Relaxed surfaces of NaCuO2 (C2/m)

Miller indices refer to the conventional cell with roughly a = 6.3 Å, b = 2.7 Å, c = 6.1 Å, beta = 120.8°. A slab's termination, or an adsorbate's site, needn't be the most stable one. Unless it was free, the lattice is the bulk crystal's, which may come from another functional.

A (10-1) slab (6 Cu, 6 Na and 12 O atoms), relaxed in r2SCAN+U:
24
Lattice="2.7355 0 0 0 6.0888 0 0 0 29.1504" pbc="T T F"
O 0 2.836 7.581
Cu 1.368 1.642 7.791
Na 1.368 4.658 7.87
O 0 0.439 8.035
O 1.368 4.474 10.205
Na 0 0.255 10.494
Cu 0 3.293 10.517
O 1.368 2.115 10.843
O 0 0.007 12.868
Na 1.368 1.876 13.222
Cu 1.368 4.924 13.212
O 0 3.753 13.558
O 1.368 1.631 15.592
Cu 0 0.46 15.939
Na 0 3.508 15.928
O 1.368 5.377 16.282
O 0 3.269 18.307
Cu 1.368 2.092 18.633
Na 1.368 5.13 18.657
O 0 0.911 18.946
O 1.368 4.946 21.115
Na 0 0.727 21.28
Cu 0 3.742 21.359
O 1.368 2.548 21.569
